Relaxed point defects in Sc8ZrN6 (R-3)

Each is one defect in a periodic cell, named by the atoms that it adds and removes. Nearby atoms may have rearranged, and its site needn't be the most stable one. Unless it was free, the lattice is the bulk crystal's, which may come from another functional.

One interstitial S atom (N30SSc40Zr5), relaxed in r2SCAN with the lattice free:
76
Lattice="0.0016 9.6769 -0.0094 5.5881 -3.2325 7.9963 13.9649 4.8408 0.0006" pbc="T T T"
Sc 2.794 1.617 0.015
Zr 2.791 4.831 0.007
Zr 13.96 4.839 0.013
Sc 2.795 8.064 0.018
Sc 13.964 8.063 0.004
Zr 5.593 9.68 -0.001
Sc 13.962 11.287 0.004
N 7.443 3.211 1.298
N 4.632 4.836 1.325
N 10.259 4.838 1.297
N 7.446 6.463 1.301
N 10.257 8.085 1.311
N 7.458 9.678 1.337
N 13.035 9.679 1.346
N 10.258 11.268 1.304
N 13.031 12.903 1.342
N 1.864 -0.001 1.365
N 4.658 1.615 1.354
N 1.86 3.222 1.359
N 1.861 6.454 1.357
N 13.03 6.454 1.353
N 4.659 8.064 1.354
Sc 9.329 3.188 2.419
Sc 6.48 4.839 2.424
Sc 9.331 6.485 2.42
Sc 3.715 0.003 2.512
Sc 6.532 1.627 2.489
Sc 3.731 3.215 2.501
Sc 12.081 4.841 2.489
Sc 3.732 6.461 2.498
Sc 14.901 6.463 2.507
Sc 6.529 8.05 2.487
Sc 12.106 8.056 2.49
Sc 9.304 9.679 2.48
Sc 14.878 9.68 2.502
Sc 12.107 11.302 2.485
Sc 14.898 12.894 2.501
S 8.381 4.833 3.98
Sc 4.659 -1.611 5.492
Sc 7.434 -0.021 5.501
Sc 4.677 1.597 5.486
Sc 10.253 1.602 5.489
Sc 13.033 3.231 5.477
Sc 4.66 4.816 5.489
Sc 15.827 4.816 5.475
Sc 13.051 6.437 5.477
Sc 10.234 8.065 5.488
Sc 15.829 8.068 5.47
Sc 13.024 9.651 5.465
Sc 15.855 11.276 5.465
Sc 7.431 3.2 5.555
Sc 10.268 4.818 5.55
Sc 7.451 6.47 5.556
N 9.309 -0.013 6.642
N 12.101 1.601 6.621
N 14.903 3.214 6.618
N 17.691 4.827 6.63
N 14.901 6.444 6.619
N 12.105 8.055 6.624
N 17.697 8.056 6.626
N 14.901 9.666 6.609
N 17.696 11.28 6.626
N 6.506 -1.597 6.676
N 6.5 1.579 6.666
N 9.318 3.208 6.672
N 6.509 4.826 6.676
N 12.137 4.829 6.653
N 9.315 6.454 6.674
Sc 11.171 -0.014 7.979
Zr 13.969 1.603 7.957
Sc 11.177 3.218 7.985
Sc 16.765 3.217 7.971
Sc 13.97 4.835 7.971
Zr 16.764 6.444 7.974
Sc 13.967 8.05 7.96
Sc 16.768 9.67 7.965
